Relaxed structures: Pm-3m BaNbO3(111) on I4/mcm Nb5Si3(101)

4 cells of BaNbO3(111) on 2 of Nb5Si3(101), with [1-21] along [010]; the film is strained by +0.2% and −2.9% in the plane and +1.3% along its normal. The learned potential PET-MAD placed the film on the substrate, for up to three pairs of terminations. DFT then relaxed up to 6 Å on each side of the interface, with the rest of the substrate held and the rest of the film rigid, and the same atoms of each slab alone.

The interface (20 Ba, 80 Nb, 60 O and 36 Si atoms), relaxed in r2SCAN+rVV10:
196
Lattice="-6.6819 7.4813 0 -8.3765 -7.4813 0 0 0 38.4" pbc="T T F"
Nb -12.903 -1.761 6.763
Nb -5.374 -1.76 6.763
Nb -8.789 -4.218 7.392
Nb -7.942 3.263 7.392
Si -11.963 0.523 7.561
Si -4.433 0.523 7.561
Si -11.231 -3.418 7.684
Si -10.384 4.063 7.684
Nb -7.856 -6.94 7.766
Nb -7.009 0.542 7.766
Nb -9.929 -1.125 7.905
Nb -2.4 -1.125 7.905
Nb -6.126 -4.466 8.169
Nb -5.278 3.015 8.169
Si -7.498 -2.144 8.274
Si -6.651 5.337 8.274
Nb -9.862 1.666 8.724
Nb -2.333 1.666 8.724
Nb -12.605 -1.634 9.353
Nb -5.076 -1.634 9.353
Si -8.31 -5.269 9.78
Si -7.463 2.213 9.78
Nb -9.713 -2.986 9.992
Nb -8.866 4.495 9.992
Nb -7.888 -0.328 10.102
Nb -7.041 7.154 10.102
Si -11.226 3.39 10.171
Si -3.697 3.39 10.171
Nb -12.615 1.135 10.323
Nb -5.086 1.135 10.323
Si -10.511 -0.469 10.546
Si -2.982 -0.469 10.546
Nb -6.96 -3.286 10.934
Nb -6.113 4.195 10.934
Nb -9.688 1.837 11.641
Nb -2.159 1.837 11.641
Si -13.659 -0.963 12.006
Si -6.13 -0.963 12.006
Nb -11.563 -2.576 12.252
Nb -4.034 -2.576 12.252
Si -5.411 -4.833 12.392
Nb -8.752 -1.092 12.392
Nb -1.223 -1.092 12.392
Si -4.564 2.649 12.392
Nb -7.808 -5.947 12.531
Nb -6.96 1.534 12.531
Si -9.175 -3.683 12.777
Si -8.328 3.798 12.777
Nb -11.563 0.176 13.175
Nb -4.034 0.176 13.175
Nb -6.788 -3.117 13.864
Nb -5.941 4.364 13.864
Si -9.175 0.742 14.262
Si -1.646 0.742 14.262
Nb -10.551 3.011 14.529
Nb -3.009 3.025 14.488
Si -5.417 1.872 14.618
Si -6.263 -5.593 14.661
Nb -9.613 -1.846 14.658
Nb -8.771 5.613 14.673
Nb -14.328 -0.356 14.79
Nb -6.782 -0.367 14.772
Si -12.212 -1.961 15.044
Si -4.699 -1.991 15.075
Nb -8.649 -4.772 15.431
Nb -7.811 2.704 15.401
Nb -3.864 0.334 16.118
Nb -11.404 0.359 16.143
Si -7.841 -2.446 16.524
Si -7.023 5.004 16.544
Nb -4.868 3.418 16.627
Nb -5.725 -4.089 16.791
Si -6.272 1.154 16.868
Nb -10.478 -2.57 16.986
Nb -8.658 0.05 17.005
Nb -1.146 0.028 16.99
Si -13.775 1.139 16.957
Nb -9.637 4.797 16.986
Si -2.524 2.344 17.247
Si -10.115 2.261 17.425
Nb -13.309 -1.315 17.653
Nb -5.712 -1.285 17.692
Nb -8.564 -4.587 18.239
Nb -7.696 2.864 18.261
Si -3.235 -0.722 18.623
Si -10.989 -0.722 18.796
Nb -4.682 1.55 18.855
Si -8.111 -7.034 19.131
Si -5.512 3.975 19.109
Si -6.389 -3.334 19.232
Nb -8.527 -1.645 19.189
Si -7.073 0.523 19.155
Nb -12.345 1.544 19.348
Nb -11.303 -3.495 19.377
Nb -7.622 5.529 19.409
Nb -10.388 3.95 19.506
Nb -9.485 1.162 19.956
Nb -13.623 -1.424 20.487
Nb -5.062 -0.607 20.502
Nb -8.773 -3.782 20.774
O -12.233 1.533 21.547
O -7.896 5.416 21.506
O -9.925 3.69 21.644
O -10.646 -3.902 21.697
Ba -1.731 0.668 21.698
O -8.494 -2.03 21.845
Ba -6.93 2.649 21.796
O -9.061 0.772 21.905
O -4.34 1.684 21.906
O -3.763 -1.152 22.042
O -6.371 -0.329 22.018
Ba -11.026 -1.109 22.056
O -4.85 4.581 22.092
O -7.977 -4.945 22.21
Ba -5.799 -3.179 22.216
O -14.094 -0.3 22.173
Nb -3.811 3.19 22.925
Nb -9.238 5.049 22.883
Nb -13.441 1.256 23.047
Nb -7.953 -0.538 23.054
O -8.1 3.798 24.131
O -2.015 -0.854 24.215
Ba -4.753 0.091 24.222
O -2.635 1.946 24.216
Ba -10.168 1.966 24.197
O -6.186 -4.679 24.339
Ba -8.984 -3.68 24.327
O -4.12 -2.769 24.301
O -11.6 -2.742 24.315
O -6.887 -1.827 24.323
O -9.561 -0.838 24.32
O -12.238 0.069 24.268
O -7.475 1.007 24.284
O -5.374 2.879 24.276
Ba -6.03 5.657 24.271
O -8.305 -6.493 24.389
Nb -1.559 0.674 25.431
Nb -6.981 2.56 25.449
Nb -5.734 -3.043 25.499
Nb -11.177 -1.183 25.482
O -9.448 -5.226 26.63
O -7.354 -3.356 26.63
O -10.072 -2.421 26.63
O -12.789 -1.486 26.63
O -5.26 -1.486 26.63
Ba -7.978 -0.551 26.63
O -10.695 0.384 26.63
O -3.166 0.384 26.63
Ba -13.413 1.32 26.63
O -5.883 1.32 26.63
O -8.601 2.255 26.63
O -11.319 3.19 26.63
Ba -3.789 3.19 26.63
O -6.507 4.125 26.63
Ba -9.224 5.06 26.63
O -7.13 6.931 26.63
Nb -8.954 -3.667 27.905
Nb -4.766 0.073 27.905
Nb -10.201 1.944 27.905
Nb -6.013 5.684 27.905
O -7.909 -4.911 28.95
O -10.572 -3.925 28.925
O -8.406 -2.121 28.911
O -3.721 -1.17 28.95
O -13.841 -0.25 28.911
O -6.384 -0.184 28.925
O -9.156 0.7 28.95
O -4.218 1.62 28.911
O -11.819 1.686 28.925
O -9.653 3.49 28.911
O -4.968 4.441 28.95
O -7.631 5.427 28.925
Ba -5.742 -3.054 29.211
Ba -11.177 -1.183 29.211
Ba -1.554 0.687 29.211
Ba -6.989 2.557 29.211
Nb -7.95 -0.568 30.437
Nb -13.385 1.302 30.437
Nb -3.762 3.172 30.437
Nb -9.197 5.042 30.437
O -8.245 -6.737 31.258
O -6.436 -4.579 31.287
O -4.057 -2.996 31.258
O -11.87 -2.709 31.287
O -6.725 -1.647 31.282
O -9.492 -1.126 31.258
O -2.247 -0.839 31.287
O -12.16 0.223 31.282
O -7.682 1.032 31.287
O -2.537 2.094 31.282
O -5.304 2.614 31.258
O -7.972 3.964 31.282
Ba -8.888 -3.688 31.703
Ba -4.699 0.053 31.703
Ba -10.134 1.923 31.703
Ba -5.946 5.664 31.703

The strained slab of Pm-3m BaNbO3(111) alone (20 Ba, 20 Nb and 60 O atoms), relaxed in r2SCAN+rVV10:
100
Lattice="-6.6819 7.4813 0 -8.3765 -7.4813 0 0 0 24" pbc="T T F"
Nb -8.956 -3.685 6.621
Nb -4.767 0.056 6.621
Nb -10.202 1.926 6.621
Nb -6.014 5.667 6.621
O -7.817 -4.959 7.386
O -10.604 -3.981 7.43
O -8.475 -2.08 7.43
O -3.629 -1.218 7.386
O -13.91 -0.21 7.43
O -6.416 -0.24 7.43
O -9.064 0.653 7.386
O -11.851 1.63 7.43
O -4.287 1.661 7.43
O -9.722 3.531 7.43
O -4.876 4.393 7.386
O -7.663 5.371 7.43
Ba -5.754 -3.054 7.674
Ba -11.19 -1.184 7.674
Ba -1.566 0.686 7.674
Ba -7.001 2.557 7.674
Nb -7.992 -0.548 8.707
Nb -13.427 1.322 8.708
Nb -3.804 3.192 8.707
Nb -9.239 5.063 8.707
O -8.366 -6.457 9.886
O -6.267 -4.583 9.887
O -11.702 -2.713 9.887
O -4.177 -2.717 9.886
O -6.878 -1.795 9.883
O -9.612 -0.847 9.886
O -2.079 -0.842 9.887
O -12.313 0.075 9.883
O -7.514 1.028 9.887
O -2.69 1.945 9.883
O -5.424 2.894 9.886
O -8.125 3.815 9.883
Ba -8.991 -3.645 10.044
Ba -4.803 0.095 10.044
Ba -10.238 1.966 10.044
Ba -6.049 5.706 10.044
Nb -5.777 -3.029 11.105
Nb -11.212 -1.159 11.105
Nb -1.589 0.711 11.105
Nb -7.024 2.582 11.105
O -9.478 -5.208 12.293
O -7.383 -3.338 12.293
O -10.101 -2.402 12.293
O -12.819 -1.467 12.293
O -5.289 -1.467 12.293
Ba -8.007 -0.532 12.293
O -10.724 0.403 12.293
O -3.195 0.403 12.293
Ba -13.442 1.338 12.293
O -5.913 1.338 12.293
O -8.63 2.273 12.293
O -11.348 3.208 12.293
Ba -3.819 3.208 12.293
O -6.536 4.144 12.293
Ba -9.254 5.079 12.293
O -7.16 6.949 12.293
Nb -8.984 -3.649 13.568
Nb -4.795 0.092 13.568
Nb -10.23 1.962 13.568
Nb -6.042 5.703 13.568
O -7.939 -4.892 14.612
O -10.602 -3.906 14.588
O -8.435 -2.102 14.573
O -3.751 -1.152 14.612
O -13.87 -0.232 14.573
O -6.414 -0.165 14.588
O -9.186 0.719 14.612
O -4.247 1.639 14.573
O -11.849 1.705 14.588
O -9.682 3.509 14.573
O -4.997 4.459 14.612
O -7.66 5.446 14.588
Ba -5.771 -3.035 14.873
Ba -11.207 -1.165 14.873
Ba -1.583 0.705 14.873
Ba -7.018 2.576 14.873
Nb -7.98 -0.55 16.1
Nb -13.415 1.32 16.1
Nb -3.791 3.191 16.1
Nb -9.226 5.061 16.1
O -8.274 -6.719 16.921
O -6.465 -4.561 16.95
O -4.086 -2.978 16.921
O -11.9 -2.69 16.95
O -6.755 -1.629 16.944
O -9.521 -1.108 16.921
O -2.277 -0.82 16.95
O -12.19 0.242 16.944
O -7.712 1.05 16.95
O -2.566 2.112 16.944
O -5.333 2.633 16.921
O -8.001 3.982 16.944
Ba -8.917 -3.669 17.366
Ba -4.729 0.071 17.366
Ba -10.164 1.942 17.366
Ba -5.976 5.682 17.366

The interface (20 Ba, 80 Nb, 60 O and 36 Si atoms), relaxed in r2SCAN+rVV10:
196
Lattice="-6.6819 7.4813 0 -8.3765 -7.4813 0 0 0 38.4" pbc="T T F"
Si -12.038 0.531 6.881
Si -4.508 0.531 6.881
Nb -7.931 -7.036 6.982
Si -11.309 -3.411 7.018
Nb -7.084 0.446 6.982
Si -10.461 4.07 7.018
Nb -9.963 -1.095 7.091
Nb -2.434 -1.095 7.091
Nb -6.206 -4.518 7.346
Nb -5.359 2.963 7.346
Si -7.546 -2.217 7.431
Si -6.698 5.264 7.431
Nb -9.836 1.606 7.853
Nb -2.307 1.606 7.853
Nb -12.657 -1.606 8.405
Nb -5.128 -1.606 8.405
Si -8.337 -5.254 8.929
Si -7.489 2.227 8.929
Nb -9.682 -2.969 9.139
Nb -8.834 4.512 9.139
Nb -7.888 -0.328 9.232
Nb -7.041 7.154 9.232
Si -11.226 3.407 9.283
Si -3.696 3.407 9.283
Nb -12.629 1.15 9.482
Nb -5.1 1.15 9.482
Si -10.556 -0.494 9.675
Si -3.027 -0.494 9.675
Nb -6.951 -3.283 10.042
Nb -6.103 4.198 10.042
Nb -9.698 1.827 10.748
Nb -2.169 1.827 10.748
Si -13.658 -0.967 11.132
Si -6.129 -0.967 11.132
Nb -11.564 -2.571 11.379
Nb -4.035 -2.57 11.379
Si -5.407 -4.823 11.54
Nb -8.745 -1.09 11.506
Si -4.56 2.658 11.54
Nb -7.898 6.391 11.506
Nb -7.811 -5.948 11.672
Nb -6.964 1.534 11.672
Si -9.175 -3.683 11.9
Si -8.328 3.798 11.9
Nb -11.563 0.176 12.298
Nb -4.034 0.176 12.298
Nb -6.788 -3.117 12.986
Nb -5.941 4.364 12.986
Si -9.175 0.742 13.384
Si -1.646 0.742 13.384
Nb -10.543 3.006 13.63
Nb -3.014 3.006 13.63
Si -6.258 -5.589 13.77
Nb -9.599 -1.849 13.77
Nb -2.07 -1.849 13.77
Si -5.411 1.892 13.77
Nb -14.317 -0.364 13.91
Nb -6.788 -0.364 13.91
Si -12.216 -1.987 14.166
Si -4.692 -1.978 14.181
Nb -8.646 -4.768 14.533
Nb -7.811 2.703 14.542
Nb -11.389 0.325 15.227
Nb -3.866 0.32 15.282
Si -7.813 -2.43 15.565
Si -6.992 5.014 15.63
Nb -5.745 -4.069 15.881
Nb -4.88 3.411 15.855
Si -7.112 -6.349 16.013
Si -6.278 1.149 16.028
Nb -10.464 -2.565 16.099
Nb -8.655 0.057 16.146
Nb -9.618 4.839 16.068
Nb -1.106 0.039 16.17
Si -2.449 2.343 16.277
Si -10.047 2.282 16.409
Nb -13.236 -1.332 16.807
Nb -5.725 -1.323 16.818
Nb -8.444 -4.638 17.451
Nb -7.698 2.87 17.465
Si -3.334 -0.923 17.986
Nb -12.228 1.418 18.034
Si -10.865 -0.782 18.066
Nb -4.726 1.443 18.085
Nb -8.39 -1.798 18.237
Nb -11.289 -3.425 18.3
Nb -7.544 5.624 18.349
Si -7.953 -7.067 18.421
Si -7.146 0.481 18.394
Nb -10.499 3.945 18.44
Si -5.505 3.923 18.443
Nb -2.026 1.22 18.615
Si -6.369 -3.436 18.652
Nb -9.543 1.211 19.156
Nb -5.321 -0.818 19.75
Nb -13.379 -1.392 19.769
Nb -2.6 -2.318 20.525
Nb -13.256 1.458 20.53
Nb -3.677 3.143 20.514
Nb -7.971 -0.692 20.634
O -9.177 0.937 21.286
Ba -6.929 2.627 21.433
O -3.776 -1.011 21.48
O -13.802 -0.253 21.643
O -4.863 4.603 21.553
O -6.282 -0.195 21.708
O -7.819 -4.892 21.775
Ba -11.008 -1.169 21.82
Ba -1.462 0.684 21.799
O -10.535 -4.003 21.865
Ba -5.686 -3.131 21.941
O -11.797 1.641 21.876
O -4.246 1.738 21.929
O -9.655 3.615 21.867
O -7.61 5.346 21.887
O -8.437 -2.055 21.961
Nb -8.911 -3.738 22.924
Nb -4.715 0.144 22.93
Nb -10.102 2 22.881
Nb -5.98 5.675 22.89
O -12.685 -1.496 24.114
O -5.162 -1.514 24.125
O -10.543 0.345 24.108
O -3.066 0.33 24.117
O -8.467 2.201 24.077
O -6.384 4.098 24.114
O -7.019 6.924 24.146
O -9.367 -5.268 24.161
O -7.272 -3.413 24.183
O -9.995 -2.461 24.197
Ba -7.867 -0.585 24.219
Ba -13.31 1.285 24.157
O -5.794 1.276 24.191
O -11.201 3.156 24.192
Ba -3.716 3.19 24.167
Ba -9.116 5.034 24.181
Nb -5.653 -3.071 25.344
Nb -11.094 -1.188 25.328
Nb -1.474 0.672 25.343
Nb -6.905 2.547 25.315
O -8.245 -6.493 26.509
O -6.151 -4.622 26.509
Ba -8.868 -3.687 26.509
O -11.586 -2.752 26.509
O -4.056 -2.752 26.509
O -6.774 -1.817 26.509
O -9.491 -0.882 26.509
O -1.962 -0.882 26.509
O -12.209 0.053 26.509
Ba -4.68 0.053 26.509
O -7.397 0.988 26.509
Ba -10.115 1.924 26.509
O -2.586 1.924 26.509
O -5.303 2.859 26.509
O -8.021 3.794 26.509
Ba -5.927 5.664 26.509
Nb -7.886 -0.566 27.783
Nb -13.321 1.304 27.783
Nb -3.698 3.174 27.783
Nb -9.133 5.044 27.783
O -7.758 -4.999 28.828
O -10.476 -3.937 28.789
O -8.324 -2.146 28.803
O -3.57 -1.259 28.828
O -13.759 -0.275 28.803
O -6.288 -0.196 28.789
O -9.005 0.612 28.828
O -4.136 1.595 28.803
O -11.723 1.674 28.789
O -9.571 3.466 28.803
O -4.816 4.352 28.828
O -7.535 5.415 28.789
Ba -5.669 -3.055 29.089
Ba -11.104 -1.185 29.089
Ba -1.48 0.686 29.089
Ba -6.915 2.556 29.089
Nb -8.883 -3.658 30.316
Nb -4.694 0.082 30.316
Nb -10.13 1.953 30.316
Nb -5.941 5.693 30.316
O -9.61 -5.127 31.137
O -5.422 -1.387 31.137
O -10.857 0.484 31.137
O -6.669 4.224 31.137
O -7.263 -3.572 31.165
O -9.817 -2.32 31.16
O -12.698 -1.702 31.165
O -3.074 0.169 31.165
O -5.628 1.421 31.16
O -8.509 2.039 31.165
O -11.063 3.291 31.16
O -6.875 7.032 31.16
Ba -7.899 -0.498 31.581
Ba -13.334 1.372 31.581
Ba -3.711 3.243 31.581
Ba -9.146 5.113 31.581

The interface (20 Ba, 80 Nb, 60 O and 36 Si atoms), relaxed in r2SCAN+rVV10:
196
Lattice="-6.6819 7.4813 0 -8.3765 -7.4813 0 0 0 38.4" pbc="T T F"
Nb -8.863 -4.212 6.836
Nb -8.016 3.269 6.836
Nb -7.892 -6.87 7.191
Si -11.301 -3.387 7.208
Si -11.984 0.47 7.188
Si -4.454 0.47 7.188
Nb -7.045 0.611 7.191
Si -10.453 4.094 7.208
Nb -9.896 -1.178 7.386
Nb -2.367 -1.179 7.386
Nb -6.178 -4.548 7.612
Nb -5.33 2.934 7.612
Si -7.466 -2.195 7.678
Si -6.619 5.286 7.678
Nb -9.855 1.66 8.159
Nb -2.326 1.661 8.159
Nb -12.61 -1.642 8.712
Nb -5.081 -1.642 8.712
Si -8.32 -5.271 9.216
Si -7.473 2.21 9.216
Nb -9.707 -3 9.441
Nb -8.86 4.481 9.441
Nb -7.892 -0.336 9.488
Nb -7.045 7.146 9.488
Si -11.229 3.393 9.593
Si -3.7 3.393 9.593
Nb -12.639 1.122 9.77
Nb -5.11 1.122 9.77
Si -10.54 -0.496 9.979
Si -3.011 -0.496 9.979
Nb -6.949 -3.285 10.347
Nb -6.101 4.196 10.347
Nb -9.695 1.825 11.065
Nb -2.166 1.825 11.065
Si -13.666 -0.968 11.414
Si -6.137 -0.968 11.414
Nb -11.572 -2.571 11.684
Nb -4.043 -2.57 11.684
Si -5.411 -4.833 11.814
Nb -8.752 -1.092 11.814
Nb -1.223 -1.092 11.814
Si -4.564 2.649 11.814
Nb -7.808 -5.947 11.954
Nb -6.96 1.534 11.954
Si -9.175 -3.683 12.2
Si -8.328 3.798 12.2
Nb -11.563 0.176 12.598
Nb -4.034 0.176 12.598
Nb -6.788 -3.117 13.286
Nb -5.941 4.364 13.286
Si -9.175 0.742 13.684
Si -1.646 0.742 13.684
Nb -10.543 3.006 13.93
Nb -3.014 3.006 13.93
Nb -9.62 -1.865 14.096
Nb -2.102 -1.861 14.082
Si -12.94 1.866 14.089
Si -5.407 1.891 14.055
Nb -14.324 -0.378 14.209
Nb -6.774 -0.367 14.175
Si -12.213 -1.97 14.482
Si -4.706 -1.988 14.491
Nb -7.811 2.72 14.802
Nb -8.662 -4.776 14.858
Nb -3.873 0.336 15.543
Nb -11.424 0.319 15.648
Si -7.837 -2.47 15.931
Si -7.018 4.99 15.925
Nb -5.761 -4.077 16.177
Nb -4.859 3.399 16.156
Si -7.154 -6.365 16.329
Si -6.285 1.16 16.278
Nb -2.953 -2.59 16.417
Nb -8.576 0.044 16.355
Nb -10.506 -2.613 16.453
Nb -1.134 0.007 16.48
Si -10.029 2.352 16.58
Si -2.478 2.267 16.731
Nb -13.341 -1.363 17.087
Nb -5.742 -1.267 17.189
Nb -7.668 2.884 17.735
Nb -8.485 -4.626 17.801
Si -3.31 -0.673 18.152
Nb -12.311 1.597 18.343
Nb -4.73 1.602 18.281
Nb -8.649 -1.779 18.506
Si -11.258 -1.001 18.612
Nb -7.689 5.614 18.622
Nb -11.352 -3.621 18.742
Si -14.575 0.314 18.711
Si -7.122 0.485 18.681
Nb -9.631 0.947 18.719
Nb -10.433 3.954 18.72
Si -6.341 -3.318 18.764
Si -5.575 4.047 18.815
Nb -1.843 1.223 19.359
Nb -13.377 -1.391 20.276
Nb -8.188 -3.478 20.583
Nb -4.003 0.355 20.583
Nb -9.198 2.429 20.755
O -2.212 0.792 21.583
O -9.205 -2.074 21.785
O -4.377 -1.191 21.838
O -11.898 -1.099 21.844
Ba -7.103 -0.292 21.817
Ba -12.503 1.639 21.779
O -7.577 2.606 21.814
O -10.495 3.567 21.79
Ba -8.236 5.448 21.841
O -8.598 -4.877 21.927
Ba -11.329 -3.889 21.904
O -6.551 -3.046 21.929
O -14.568 -0.2 21.896
O -9.78 0.799 21.892
O -4.93 1.618 21.923
O -5.548 4.505 21.919
Nb -9.014 -6.494 22.909
Nb -4.903 -2.734 22.925
Nb -10.295 -0.833 22.878
Nb -6.033 2.938 22.925
O -7.452 -6.159 24.216
O -10.186 -5.233 24.193
O -5.352 -4.291 24.197
Ba -8.081 -3.347 24.192
O -10.769 -2.4 24.197
O -3.261 -2.423 24.193
Ba -13.478 -1.451 24.151
O -5.974 -1.458 24.211
O -8.671 -0.534 24.187
O -1.204 -0.543 24.178
O -11.407 0.417 24.199
Ba -3.876 0.389 24.187
O -6.588 1.345 24.204
Ba -9.298 2.27 24.221
O -4.483 3.209 24.233
O -7.221 4.147 24.192
Nb -11.261 -3.965 25.388
Nb -7.081 -0.221 25.368
Nb -12.52 1.64 25.371
Nb -8.332 5.386 25.376
Ba -9.038 -6.464 26.549
O -6.944 -4.594 26.549
O -9.661 -3.658 26.549
O -12.379 -2.723 26.549
Ba -4.85 -2.723 26.549
O -7.567 -1.788 26.549
Ba -10.285 -0.853 26.549
O -2.756 -0.853 26.549
O -13.002 0.082 26.549
O -5.473 0.082 26.549
O -8.191 1.017 26.549
O -10.908 1.952 26.549
O -3.379 1.952 26.549
Ba -6.096 2.888 26.549
O -8.814 3.823 26.549
O -6.72 5.693 26.549
Nb -8.056 -3.343 27.823
Nb -13.491 -1.473 27.823
Nb -3.868 0.397 27.823
Nb -9.303 2.268 27.823
O -8.494 -4.922 28.843
O -6.458 -2.972 28.829
O -4.306 -1.181 28.843
O -11.893 -1.102 28.829
O -9.741 0.689 28.843
O -2.27 0.768 28.829
O -7.705 2.638 28.829
O -5.553 4.429 28.843
O -9.174 -2.165 28.868
O -14.609 -0.295 28.868
O -4.986 1.576 28.868
O -10.421 3.446 28.868
Ba -11.273 -3.961 29.129
Ba -7.085 -0.22 29.129
Ba -12.52 1.65 29.129
Ba -8.332 5.391 29.129
Nb -9.053 -6.435 30.356
Nb -4.864 -2.694 30.356
Nb -10.299 -0.824 30.356
Nb -6.111 2.917 30.356
O -7.432 -6.349 31.205
O -9.986 -5.096 31.2
O -5.592 -4.163 31.177
O -3.244 -2.608 31.205
O -11.027 -2.293 31.177
O -5.798 -1.356 31.2
O -8.679 -0.738 31.205
O -1.404 -0.423 31.177
O -11.233 0.515 31.2
O -6.839 1.448 31.177
O -4.491 3.003 31.205
O -7.045 4.255 31.2
Ba -8.069 -3.275 31.621
Ba -13.504 -1.404 31.621
Ba -3.881 0.466 31.621
Ba -9.316 2.336 31.621
